Relaxed structures from a DFT study of Sb on N's site in free-standing monolayer h-BN

They can include metastable forms and reference structures, such as a clean host or a free molecule. Learned potentials proposed many of the starting structures, and made any amorphous part.

A slab (B81N80Sb, charge +1, net moment 1 μB), relaxed in HSE06:
162
Lattice="22.4557 0 0 -11.2278 19.4472 0 0 0 16" pbc="T T F"
Sb -0.005 1.437 6.705
B 1.46 2.285 8.167
B 21.029 2.209 8.397
B 11.179 19.267 8.392
B 2.52 0.018 8.649
N 2.553 1.465 8.569
N -1.245 3.597 8.605
N 1.298 3.64 8.571
N -9.983 18.73 8.603
N 19.921 1.426 8.743
B 0.029 4.335 8.651
N 9.948 18.698 8.742
B 19.947 4.331 8.836
B 12.477 17.269 8.836
B 8.693 19.424 8.82
B 3.785 2.179 8.874
B 18.673 2.164 8.938
N 18.712 3.599 8.938
B 2.532 4.35 8.876
N 0.008 5.749 8.862
N -2.491 5.755 8.936
B -1.243 6.481 8.944
N -8.737 16.573 8.936
N 11.225 16.566 8.94
B 9.963 17.25 8.94
B -7.485 17.291 8.942
N -7.493 18.74 8.86
B 4.997 0.008 8.984
N 5.003 1.447 9.021
N 3.764 3.613 8.953
N 2.507 5.77 9.024
B -3.744 6.483 9.045
B 1.258 6.485 8.987
N -1.244 7.912 9.04
B -8.733 15.124 9.046
N -6.245 16.575 9.039
N 7.475 18.721 9.018
N 17.455 1.438 9.081
B 6.252 2.168 9.136
B 5.009 4.332 9.111
B 17.458 4.325 9.067
N 17.469 5.76 9.092
B 3.756 6.491 9.138
N -3.739 7.917 9.095
N 1.25 7.916 9.081
B -4.989 8.643 9.147
B -2.493 8.64 9.089
B 0.003 8.641 9.086
N -2.494 10.078 9.132
N 0 10.077 9.143
B -7.485 12.966 9.147
N -7.489 14.411 9.095
N -4.995 14.409 9.132
N 12.475 14.409 9.094
B -6.24 15.129 9.088
B -3.745 15.127 9.149
B 11.228 15.117 9.07
N -3.748 16.57 9.141
N 8.725 16.557 9.084
B -4.991 17.29 9.084
B 7.474 17.274 9.1
N -4.995 18.732 9.078
B 6.221 19.443 9.098
B 7.486 0.003 9.157
B 9.979 0.001 9.238
B 14.963 0 9.223
N 7.489 1.443 9.187
N 14.968 1.441 9.22
B 8.738 2.164 9.24
B 13.718 2.163 9.25
B 16.204 2.163 9.157
N 6.246 3.606 9.174
N 16.22 3.601 9.151
B 7.495 4.327 9.24
B 14.968 4.324 9.208
N 4.998 5.767 9.175
N 14.974 5.763 9.21
B 6.247 6.488 9.241
B 13.724 6.485 9.246
B 16.217 6.484 9.163
N 3.747 7.925 9.19
N 13.726 7.924 9.243
N 16.221 7.922 9.176
B 2.499 8.643 9.16
B 4.996 8.646 9.243
B 14.972 8.644 9.211
N -4.989 10.082 9.162
N 2.495 10.08 9.201
N 12.478 10.086 9.245
N 14.972 10.085 9.204
B -6.237 10.804 9.178
B -3.742 10.803 9.152
B -1.247 10.801 9.15
B 1.248 10.801 9.186
B 3.743 10.802 9.241
B 11.231 10.804 9.248
B 13.725 10.804 9.212
N -6.239 12.247 9.162
N -3.744 12.244 9.161
N -1.249 12.241 9.177
N 1.246 12.241 9.213
N 11.23 12.247 9.213
N 13.724 12.247 9.178
B -4.991 12.966 9.152
B -2.496 12.964 9.172
B -0.002 12.963 9.203
B 2.493 12.962 9.24
B 9.982 12.961 9.212
B 12.477 12.963 9.165
N -2.499 14.406 9.177
N -0.003 14.404 9.218
N 2.493 14.403 9.249
N 7.484 14.403 9.224
N 9.981 14.407 9.155
B -1.25 15.125 9.202
B 1.244 15.124 9.239
B 6.234 15.119 9.226
B 8.728 15.112 9.161
N -1.252 16.566 9.211
N 1.245 16.565 9.247
N 3.74 16.565 9.243
N 6.235 16.564 9.188
B -2.497 17.288 9.184
B -0.003 17.286 9.238
B 2.49 17.285 9.25
B 4.983 17.282 9.208
N -2.499 18.729 9.198
N 4.987 18.726 9.187
B 12.472 0 9.259
N 9.981 1.442 9.257
N 12.475 1.441 9.267
B 11.228 2.163 9.272
N 8.737 3.604 9.263
N 11.231 3.603 9.283
N 13.725 3.603 9.25
B 9.985 4.325 9.284
B 12.477 4.324 9.273
N 7.491 5.765 9.265
N 9.985 5.764 9.293
N 12.479 5.764 9.274
B 8.739 6.486 9.288
B 11.232 6.485 9.287
N 6.242 7.926 9.266
N 8.737 7.925 9.295
N 11.232 7.925 9.284
B 7.491 8.645 9.286
B 9.985 8.645 9.289
B 12.478 8.645 9.261
N 4.992 10.084 9.26
N 7.488 10.085 9.287
N 9.984 10.086 9.277
B 6.24 10.803 9.277
B 8.736 10.804 9.277
N 3.742 12.242 9.254
N 6.238 12.244 9.272
N 8.735 12.246 9.255
B 4.989 12.961 9.263
B 7.485 12.96 9.254
N 4.989 14.403 9.254
B 3.739 15.122 9.251
N -0.003 18.727 9.25
N 2.493 18.727 9.252

A slab (B81N80Sb), relaxed in HSE06:
162
Lattice="22.4557 0 0 -11.2278 19.4472 0 0 0 16" pbc="T T F"
Sb 0 1.43 6.671
B 1.429 2.262 8.143
B 21.026 2.262 8.143
B 11.228 19.234 8.156
N 2.539 1.449 8.576
N 19.917 1.449 8.576
N -1.279 3.632 8.565
N 1.279 3.632 8.565
B 0 4.329 8.638
N -9.968 18.682 8.587
N 9.968 18.682 8.587
B -8.725 19.442 8.659
B 8.726 19.442 8.658
B 3.761 2.163 8.874
B 18.695 2.163 8.873
N 3.75 3.605 8.942
N 18.706 3.605 8.941
B 2.507 4.335 8.864
B 19.949 4.335 8.864
N 0 5.753 8.891
B 9.974 17.269 8.893
B 12.482 17.269 8.893
N -7.493 18.731 8.92
N 7.493 18.731 8.919
B 4.986 0 9.035
B 17.47 0 9.034
N 4.994 1.441 9.041
N 17.462 1.441 9.04
N -2.498 5.765 9.022
N 2.498 5.765 9.022
B -1.246 6.478 9.008
B 1.246 6.478 9.009
N 11.228 16.557 8.969
B -7.488 17.289 9.042
B 7.488 17.289 9.041
B 6.238 2.161 9.149
B 16.217 2.161 9.148
B 4.991 4.322 9.099
B 17.465 4.322 9.098
B -3.743 6.483 9.134
B 3.743 6.483 9.134
N -1.246 7.917 9.121
N 1.246 7.917 9.121
B 11.228 15.125 9.128
N -8.731 16.562 9.057
N 8.732 16.562 9.056
N 4.997 18.728 9.149
B 7.481 0 9.212
B 14.975 0 9.211
N 7.484 1.44 9.218
N 14.972 1.44 9.217
N 6.237 3.601 9.171
N 16.219 3.601 9.17
B 7.484 4.321 9.242
B 14.972 4.321 9.241
N 4.99 5.762 9.164
N 17.466 5.762 9.163
B 6.237 6.481 9.237
B 16.219 6.481 9.237
N -3.742 7.921 9.199
N 3.742 7.921 9.199
B -2.493 8.639 9.188
B 0 8.639 9.151
B 2.493 8.639 9.188
N -2.494 10.08 9.238
N 0 10.08 9.216
N 2.494 10.08 9.239
B -1.247 10.802 9.243
B 1.247 10.802 9.243
N -7.486 14.407 9.23
N 7.486 14.407 9.23
N 9.981 14.406 9.196
N 12.475 14.406 9.196
B -8.733 15.125 9.168
B -6.24 15.129 9.218
B 6.24 15.129 9.218
B 8.733 15.125 9.168
N -6.242 16.57 9.155
N -3.746 16.568 9.243
N 3.746 16.568 9.242
N 6.242 16.57 9.154
B -4.993 17.288 9.181
B 4.993 17.288 9.18
N -4.996 18.728 9.15
B 9.979 0 9.283
B 12.477 0 9.282
N 9.979 1.44 9.289
N 12.476 1.44 9.288
B 8.732 2.16 9.264
B 11.228 2.16 9.297
B 13.724 2.16 9.264
N 8.732 3.601 9.277
N 11.228 3.601 9.307
N 13.724 3.601 9.276
B 9.98 4.321 9.302
B 12.476 4.321 9.302
N 7.484 5.761 9.265
N 9.98 5.761 9.313
N 12.476 5.761 9.313
N 14.972 5.761 9.264
B 8.732 6.482 9.301
B 11.228 6.482 9.322
B 13.724 6.482 9.3
N 6.237 7.922 9.27
N 8.732 7.922 9.315
N 11.228 7.923 9.329
N 13.724 7.922 9.314
N 16.219 7.922 9.269
B -4.989 8.642 9.252
B 4.989 8.642 9.252
B 7.484 8.643 9.301
B 9.98 8.643 9.326
B 12.476 8.643 9.325
B 14.972 8.643 9.301
N -4.989 10.083 9.278
N 4.989 10.083 9.278
N 7.485 10.084 9.309
N 9.98 10.084 9.324
N 12.476 10.084 9.324
N 14.971 10.084 9.309
B -6.237 10.804 9.295
B -3.741 10.802 9.268
B 3.742 10.802 9.268
B 6.237 10.804 9.296
B 8.733 10.805 9.312
B 11.228 10.805 9.315
B 13.723 10.805 9.312
N -6.238 12.245 9.291
N -3.743 12.244 9.282
N -1.247 12.243 9.273
N 1.248 12.243 9.273
N 3.743 12.244 9.282
N 6.238 12.245 9.29
N 8.733 12.246 9.292
N 11.228 12.246 9.288
N 13.723 12.246 9.292
B -7.485 12.966 9.275
B -4.991 12.966 9.28
B -2.495 12.964 9.281
B 0 12.964 9.279
B 2.495 12.964 9.281
B 4.991 12.966 9.28
B 7.485 12.966 9.274
B 9.98 12.966 9.264
B 12.475 12.966 9.264
N -4.992 14.408 9.261
N -2.496 14.406 9.283
N 0 14.405 9.291
N 2.496 14.406 9.283
N 4.992 14.408 9.261
B -3.744 15.127 9.263
B -1.248 15.126 9.288
B 1.248 15.126 9.288
B 3.744 15.127 9.263
N -1.249 16.567 9.287
N 1.249 16.567 9.287
B -2.497 17.287 9.264
B 0 17.286 9.29
B 2.497 17.287 9.264
N -2.498 18.727 9.26
N 0 18.727 9.292
N 2.499 18.727 9.26

A slab (B81N80Sb, charge -1, net moment 1 μB), relaxed in HSE06:
162
Lattice="22.4557 0 0 -11.2278 19.4472 0 0 0 16" pbc="T T F"
Sb -0.011 1.448 6.66
B 1.325 2.209 8.302
B 21.127 2.207 8.316
B 11.225 19.358 8.301
N 2.512 1.44 8.701
N 19.943 1.44 8.726
N -1.256 3.617 8.723
N 1.255 3.617 8.711
N -9.972 18.714 8.697
N 9.97 18.714 8.711
B 2.493 0.001 8.769
B 19.962 0.001 8.795
B 0 4.32 8.79
B 3.731 2.153 8.934
B 2.482 4.317 8.941
B -9.979 17.3 8.921
B 9.978 17.3 8.935
B 18.725 2.152 8.963
N 3.742 3.601 8.99
N 18.714 3.601 9.014
B -2.482 4.316 8.957
N 0 5.763 9.002
N 11.228 16.567 8.975
N -7.485 18.727 8.977
N 7.485 18.727 9.013
B 4.982 -0.001 9.074
B 17.475 -0.001 9.112
N 4.987 1.438 9.08
N 17.469 1.438 9.115
B 4.977 4.314 9.129
B 17.479 4.314 9.149
N -2.491 5.761 9.099
N 2.492 5.761 9.089
B -1.242 6.476 9.094
B 1.242 6.476 9.09
B -8.734 15.136 9.146
B 11.228 15.14 9.108
N -8.732 16.569 9.06
N 8.733 16.57 9.086
B -7.488 17.294 9.064
B 7.489 17.294 9.096
B 7.479 -0.001 9.229
N 7.481 1.439 9.237
B 6.227 2.156 9.174
B 16.23 2.157 9.203
N 6.233 3.599 9.195
N 16.223 3.599 9.217
N 4.986 5.759 9.195
N 17.47 5.759 9.207
B -3.733 6.475 9.185
B 3.734 6.475 9.176
N -3.74 7.921 9.238
N -1.246 7.922 9.186
N 1.246 7.922 9.184
N 3.74 7.921 9.235
B -2.491 8.639 9.231
B 0 8.64 9.207
B 2.491 8.639 9.23
B 9.981 12.974 9.244
B 12.475 12.974 9.235
N -7.486 14.408 9.207
N 7.486 14.409 9.231
N 9.981 14.41 9.177
N 12.475 14.41 9.165
B -6.239 15.131 9.209
B 6.24 15.131 9.233
B 8.735 15.137 9.168
N -6.237 16.568 9.162
N 6.238 16.568 9.194
B -4.993 17.288 9.193
B 4.994 17.288 9.223
N -4.992 18.726 9.173
N 4.993 18.726 9.209
B 9.978 -0.001 9.299
B 12.478 -0.001 9.309
B 14.977 -0.001 9.258
N 9.979 1.44 9.309
N 12.477 1.44 9.319
N 14.975 1.439 9.265
B 8.727 2.158 9.284
B 11.228 2.159 9.323
B 13.729 2.158 9.301
N 8.73 3.6 9.299
N 11.228 3.6 9.332
N 13.726 3.6 9.309
B 7.477 4.317 9.263
B 9.977 4.319 9.323
B 12.478 4.319 9.327
B 14.979 4.317 9.276
N 7.482 5.76 9.287
N 9.979 5.761 9.331
N 12.477 5.761 9.332
N 14.974 5.76 9.293
B 6.23 6.477 9.261
B 8.728 6.48 9.319
B 11.228 6.481 9.337
B 13.727 6.48 9.321
B 16.226 6.477 9.267
N 6.235 7.921 9.292
N 8.731 7.922 9.33
N 11.228 7.923 9.34
N 13.725 7.922 9.328
N 16.221 7.921 9.291
B -4.985 8.64 9.274
B 4.985 8.64 9.276
B 7.482 8.642 9.316
B 9.979 8.644 9.335
B 12.477 8.644 9.332
B 14.974 8.642 9.311
N -4.989 10.083 9.287
N -2.494 10.083 9.269
N 0 10.084 9.257
N 2.494 10.083 9.269
N 4.989 10.083 9.294
N 7.484 10.084 9.318
N 9.98 10.085 9.325
N 12.476 10.085 9.319
N 14.971 10.084 9.306
B -6.236 10.805 9.291
B -3.741 10.803 9.283
B -1.247 10.802 9.276
B 1.247 10.802 9.275
B 3.741 10.803 9.286
B 6.236 10.805 9.303
B 8.732 10.808 9.311
B 11.228 10.809 9.306
B 13.724 10.808 9.299
N -6.238 12.246 9.276
N -3.742 12.245 9.292
N -1.247 12.245 9.302
N 1.248 12.245 9.3
N 3.742 12.245 9.294
N 6.238 12.246 9.292
N 8.733 12.248 9.282
N 11.228 12.248 9.266
N 13.723 12.247 9.266
B -7.486 12.97 9.251
B -4.99 12.967 9.276
B -2.495 12.965 9.3
B 0 12.964 9.307
B 2.495 12.965 9.299
B 4.991 12.967 9.287
B 7.486 12.971 9.27
N -4.99 14.407 9.258
N -2.495 14.406 9.301
N 0 14.405 9.315
N 2.495 14.406 9.3
N 4.991 14.407 9.272
B -3.744 15.127 9.271
B -1.248 15.126 9.307
B 1.248 15.126 9.307
B 3.744 15.127 9.28
N -3.743 16.566 9.252
N -1.248 16.566 9.301
N 1.248 16.566 9.305
N 3.743 16.566 9.27
B -2.497 17.287 9.275
B 0 17.286 9.306
B 2.497 17.287 9.29
N -2.496 18.726 9.273
N 0 18.727 9.31
N 2.497 18.726 9.293

A slab (B81N80Sb, charge +1, net moment 1 μB), relaxed in rev-vdW-DF2:
162
Lattice="22.5838 0 0 -11.2919 19.5581 0 0 0 16" pbc="T T F"
Sb -0.015 1.438 6.693
B 1.454 2.297 8.168
B 11.244 19.377 8.344
B 21.162 2.224 8.376
B 2.53 0.015 8.636
N 2.56 1.473 8.565
N -1.253 3.623 8.607
N 1.302 3.661 8.579
N -10.04 18.83 8.588
N 20.041 1.437 8.726
B 0.027 4.362 8.655
N 10.008 18.801 8.723
B 20.061 4.358 8.821
B 12.548 17.366 8.819
N -7.537 18.846 8.847
B 8.749 19.535 8.802
B 3.799 2.19 8.875
B 18.785 2.175 8.917
N 18.819 3.62 8.916
B 2.543 4.372 8.886
N -2.507 5.791 8.919
N 0.008 5.785 8.864
B -1.25 6.519 8.935
N -8.786 16.664 8.917
N 11.289 16.657 8.923
B 10.021 17.349 8.926
B -7.529 17.389 8.923
B 5.023 0.007 8.974
N 5.027 1.454 9.018
N 3.782 3.633 8.96
B 17.558 4.35 9.045
N 2.519 5.803 9.036
B -3.766 6.521 9.022
B 1.264 6.523 8.993
N -1.251 7.959 9.028
B 13.801 15.209 9.023
N -6.281 16.668 9.016
N 7.521 18.829 9.002
B 7.528 0.003 9.149
N 17.557 1.447 9.058
B 6.284 2.179 9.137
B 16.299 2.175 9.137
N 16.312 3.622 9.13
B 5.034 4.355 9.121
N 17.567 5.793 9.067
B 16.309 6.521 9.138
N -3.762 7.964 9.069
N 1.257 7.963 9.085
N 16.313 7.967 9.147
B -5.019 8.692 9.117
B -2.508 8.69 9.067
B 0.003 8.692 9.08
N -5.018 10.139 9.128
N -2.509 10.137 9.108
N 0 10.136 9.135
B -6.273 10.865 9.144
B -3.764 10.865 9.122
B -1.254 10.864 9.133
N -6.275 12.316 9.127
N -3.766 12.314 9.13
B -7.528 13.038 9.117
B -5.02 13.04 9.12
B -2.511 13.038 9.147
B 12.547 13.035 9.145
N -7.531 14.491 9.067
N -5.023 14.491 9.101
N 10.038 14.487 9.147
N 12.546 14.489 9.074
B -6.275 15.214 9.06
B -3.766 15.213 9.124
B 11.291 15.202 9.056
N -3.77 16.664 9.121
N 8.776 16.651 9.075
B -5.02 17.389 9.065
B 7.518 17.373 9.089
N -5.024 18.839 9.066
B 6.26 19.554 9.08
B 10.036 0.001 9.232
B 15.05 0 9.21
N 15.054 1.449 9.204
N 7.529 1.451 9.186
B 8.786 2.175 9.242
B 13.797 2.175 9.239
N 6.279 3.625 9.181
N 13.804 3.623 9.239
B 15.054 4.348 9.191
N 5.024 5.799 9.19
N 15.059 5.795 9.19
B 3.775 6.527 9.153
B 13.802 6.521 9.231
N 3.767 7.97 9.205
N 13.804 7.968 9.225
B 2.512 8.692 9.169
B 12.548 8.693 9.249
B 15.056 8.693 9.185
N 2.509 10.138 9.207
N 12.549 10.142 9.229
N 15.057 10.141 9.174
B 1.255 10.864 9.184
B 11.294 10.864 9.24
B 13.802 10.865 9.187
N -1.256 12.312 9.159
N 1.253 12.312 9.209
N 11.294 12.316 9.201
N 13.801 12.316 9.151
B -0.001 13.038 9.191
B 2.508 13.037 9.239
B 10.038 13.034 9.206
N -2.513 14.488 9.154
N -0.003 14.487 9.206
N 2.508 14.486 9.244
N 7.527 14.485 9.222
B -1.257 15.212 9.186
B 1.252 15.211 9.231
B 3.761 15.209 9.247
B 6.27 15.206 9.223
B 8.778 15.199 9.155
N -1.259 16.661 9.198
N 1.252 16.66 9.238
N 3.763 16.66 9.235
N 6.272 16.659 9.18
B -2.512 17.386 9.169
B -0.003 17.385 9.228
B 2.506 17.384 9.24
B 5.013 17.381 9.198
N -2.513 18.835 9.189
N -0.002 18.834 9.243
N 2.508 18.834 9.241
N 5.017 18.833 9.172
B 12.543 0 9.251
N 10.037 1.45 9.255
N 12.546 1.449 9.261
B 11.292 2.175 9.271
N 8.785 3.623 9.271
N 11.294 3.623 9.284
B 7.535 4.35 9.251
B 10.041 4.348 9.29
B 12.547 4.348 9.268
N 7.532 5.797 9.28
N 10.041 5.796 9.301
N 12.55 5.796 9.269
B 6.28 6.523 9.258
B 8.787 6.522 9.301
B 11.295 6.521 9.288
N 6.276 7.97 9.284
N 8.786 7.97 9.307
N 11.295 7.969 9.283
B 5.023 8.695 9.26
B 7.532 8.694 9.302
B 10.04 8.693 9.294
N 5.02 10.141 9.275
N 7.53 10.142 9.299
N 10.04 10.142 9.279
B 3.764 10.864 9.25
B 6.275 10.865 9.289
B 8.785 10.864 9.282
N 3.763 12.313 9.259
N 6.274 12.313 9.279
N 8.785 12.315 9.256
B 5.018 13.036 9.268
B 7.527 13.034 9.257
N 5.018 14.486 9.254

A slab (B144N143Sb, charge +1, net moment 1 μB), relaxed in r2SCAN+rVV10:
288
Lattice="29.9931 0 0 -14.9966 25.9748 0 0 0 16" pbc="T T F"
Sb -0.006 1.433 6.69
B 1.455 2.292 8.159
B 14.947 25.788 8.349
B 28.569 2.218 8.376
B 2.522 0.016 8.628
N 2.552 1.467 8.556
N -1.246 3.607 8.593
N 1.298 3.648 8.569
B 0.029 4.346 8.644
N -13.75 25.252 8.58
N 27.459 1.428 8.719
N 13.716 25.221 8.722
B 27.478 4.341 8.808
B 16.247 23.79 8.813
N -11.257 25.267 8.84
B 12.461 25.949 8.796
B 3.788 2.182 8.861
B 26.205 2.167 8.901
N 3.768 3.619 8.945
N 26.243 3.605 8.899
B 2.536 4.358 8.872
N -2.496 5.767 8.91
N 0.008 5.762 8.856
B -1.245 6.494 8.928
N -12.502 23.094 8.914
N 14.993 23.086 8.916
B -11.248 23.814 8.92
B 13.729 23.772 8.92
B 5.005 0.008 8.965
N 5.009 1.449 9.005
N 24.985 1.44 9.04
B 24.985 4.333 9.025
N 2.511 5.78 9.022
B -3.752 6.495 9.013
B 1.261 6.498 8.983
N -1.246 7.926 9.027
B 14.995 21.634 9.046
B 17.495 21.642 9.022
N -10.006 23.098 9.017
N 11.239 25.247 8.993
B 7.5 0.004 9.137
B 6.262 2.171 9.12
B 23.73 2.166 9.116
N 23.745 3.607 9.105
B 5.017 4.34 9.103
N 24.996 5.769 9.051
B 3.763 6.503 9.135
B 23.741 6.495 9.12
N -3.746 7.93 9.069
N 1.253 7.931 9.077
N 23.746 7.934 9.14
B -4.999 8.657 9.12
B -2.498 8.656 9.072
B 0.004 8.657 9.078
N -4.997 10.097 9.149
N -2.497 10.094 9.122
N 0.001 10.094 9.137
B -3.749 10.82 9.148
B -1.249 10.82 9.146
B -11.249 19.481 9.128
B -8.75 19.483 9.147
B 16.246 19.477 9.138
N -11.252 20.929 9.073
N -8.754 20.93 9.116
N 13.747 20.924 9.132
N 16.245 20.926 9.068
B -10 21.649 9.068
B -7.501 21.648 9.135
B 12.491 21.63 9.142
N -7.505 23.094 9.121
N 12.489 23.079 9.065
B -8.749 23.814 9.062
B 11.236 23.797 9.079
N -8.754 25.259 9.057
B 9.982 25.97 9.067
B 9.998 0.002 9.222
B 22.487 0 9.2
N 7.5 1.446 9.169
N 9.998 1.445 9.244
N 22.492 1.443 9.185
B 8.754 2.168 9.225
B 21.239 2.166 9.218
N 6.256 3.611 9.162
N 21.246 3.608 9.209
B 7.508 4.334 9.23
B 19.993 4.331 9.235
B 22.49 4.332 9.161
N 5.006 5.776 9.17
N 19.997 5.773 9.231
N 22.496 5.771 9.161
B 6.258 6.499 9.237
B 21.243 6.495 9.2
N 3.754 7.939 9.188
N 18.747 7.937 9.248
N 21.247 7.936 9.203
B 2.504 8.659 9.157
B 5.005 8.663 9.241
B 19.995 8.659 9.228
B 22.494 8.659 9.179
N 2.5 10.097 9.198
N 19.997 10.101 9.228
N 22.496 10.1 9.189
B -6.249 10.822 9.176
B 1.251 10.821 9.182
B 3.752 10.823 9.24
B 18.746 10.823 9.243
B 21.245 10.823 9.211
N -6.248 12.264 9.188
N -3.749 12.261 9.173
N -1.249 12.261 9.18
N 1.25 12.261 9.211
N 18.747 12.266 9.239
N 21.246 12.265 9.212
B -7.498 12.987 9.201
B -4.999 12.986 9.186
B -2.5 12.985 9.185
B 0 12.985 9.205
B 2.5 12.986 9.242
B 17.497 12.987 9.247
B 19.996 12.987 9.223
N -7.499 14.43 9.201
N -4.999 14.429 9.196
N -2.5 14.427 9.203
N -0.001 14.427 9.224
N 17.497 14.431 9.236
N 19.995 14.431 9.216
B -8.748 15.152 9.203
B -6.249 15.152 9.198
B -3.75 15.151 9.203
B -1.251 15.15 9.219
B 1.249 15.15 9.245
B 16.247 15.151 9.24
B 18.746 15.151 9.218
N -8.75 16.597 9.191
N -6.251 16.596 9.195
N -3.751 16.594 9.209
N -1.251 16.593 9.23
N 16.247 16.596 9.219
N 18.745 16.597 9.198
B -9.999 17.317 9.181
B -7.5 17.317 9.186
B -5 17.317 9.201
B -2.501 17.316 9.222
B -0.002 17.315 9.247
B 14.997 17.313 9.22
B 17.496 17.315 9.192
N -10.001 18.763 9.153
N -7.502 18.763 9.171
N -5.002 18.761 9.198
N -2.502 18.759 9.227
N 12.498 18.759 9.234
N 14.997 18.76 9.184
N 17.495 18.762 9.154
B -6.251 19.482 9.179
B -3.751 19.482 9.214
B -1.252 19.481 9.244
B 11.246 19.473 9.241
B 13.747 19.474 9.187
N -6.254 20.927 9.17
N -3.753 20.926 9.215
N -1.252 20.924 9.249
N 11.246 20.92 9.209
B -5.001 21.647 9.193
B -2.502 21.646 9.236
B 9.994 21.638 9.217
N -5.003 23.091 9.196
N -2.503 23.09 9.243
N 7.498 23.088 9.244
N 9.996 23.086 9.173
B -6.25 23.813 9.165
B -3.751 23.811 9.227
B 8.741 23.806 9.195
N -6.253 25.256 9.178
N -3.752 25.255 9.24
N 6.248 25.254 9.245
N 8.746 25.252 9.163
B 12.497 0.001 9.264
B 14.995 0.001 9.282
B 17.493 0.001 9.282
B 19.991 0 9.26
N 12.497 1.444 9.277
N 14.996 1.444 9.287
N 17.496 1.444 9.281
N 19.995 1.444 9.252
B 11.25 2.167 9.271
B 13.748 2.166 9.287
B 16.245 2.166 9.286
B 18.743 2.166 9.266
N 8.751 3.61 9.253
N 11.25 3.609 9.287
N 13.748 3.609 9.295
N 16.247 3.608 9.286
N 18.746 3.608 9.261
B 10.003 4.332 9.281
B 12.5 4.331 9.297
B 14.998 4.331 9.293
B 17.495 4.331 9.274
N 7.503 5.775 9.258
N 10.001 5.774 9.296
N 12.5 5.773 9.304
N 14.998 5.773 9.294
N 17.497 5.773 9.271
B 8.755 6.497 9.288
B 11.252 6.496 9.305
B 13.749 6.495 9.3
B 16.247 6.495 9.282
B 18.745 6.495 9.251
N 6.252 7.939 9.264
N 8.751 7.939 9.3
N 11.25 7.938 9.309
N 13.749 7.938 9.3
N 16.248 7.938 9.279
B 7.504 8.662 9.29
B 10.002 8.661 9.308
B 12.5 8.66 9.305
B 14.998 8.659 9.289
B 17.497 8.659 9.263
N 5.001 10.102 9.26
N 7.501 10.103 9.298
N 10 10.103 9.31
N 12.5 10.102 9.303
N 14.999 10.102 9.284
N 17.498 10.102 9.259
B 6.252 10.825 9.285
B 8.752 10.824 9.307
B 11.251 10.824 9.307
B 13.749 10.823 9.292
B 16.248 10.823 9.27
N 3.749 12.264 9.256
N 6.25 12.266 9.291
N 8.75 12.266 9.306
N 11.249 12.267 9.303
N 13.749 12.266 9.286
N 16.248 12.266 9.263
B 5 12.987 9.278
B 7.5 12.987 9.301
B 10 12.987 9.304
B 12.499 12.987 9.292
B 14.998 12.987 9.271
N 2.499 14.428 9.255
N 4.999 14.429 9.284
N 7.499 14.43 9.301
N 9.999 14.43 9.3
N 12.499 14.431 9.285
N 14.998 14.431 9.26
B 11.249 15.15 9.29
B 13.748 15.15 9.266
B 3.749 15.151 9.274
B 6.249 15.151 9.295
B 8.749 15.15 9.3
N 1.248 16.593 9.255
N 3.748 16.593 9.28
N 6.248 16.594 9.296
N 8.748 16.594 9.297
N 11.249 16.595 9.28
N 13.748 16.595 9.25
B 2.498 17.315 9.271
B 4.998 17.315 9.29
B 7.498 17.314 9.296
B 9.997 17.312 9.285
B 12.498 17.313 9.257
N -0.002 18.759 9.254
N 2.498 18.759 9.276
N 4.998 18.759 9.291
N 7.498 18.758 9.291
N 9.998 18.758 9.272
B 1.248 19.48 9.268
B 3.747 19.48 9.285
B 6.247 19.479 9.289
B 8.746 19.477 9.276
N 1.248 20.924 9.273
N 3.748 20.924 9.286
N 6.248 20.924 9.283
N 8.748 20.923 9.258
B -0.002 21.645 9.265
B 2.497 21.645 9.281
B 4.996 21.644 9.283
B 7.495 21.642 9.263
N -0.002 23.089 9.271
N 2.498 23.089 9.283
N 4.998 23.089 9.278
B -1.252 23.811 9.262
B 1.247 23.81 9.28
B 3.746 23.81 9.281
B 6.244 23.809 9.257
N -1.251 25.254 9.271
N 1.249 25.254 9.283
N 3.748 25.254 9.278
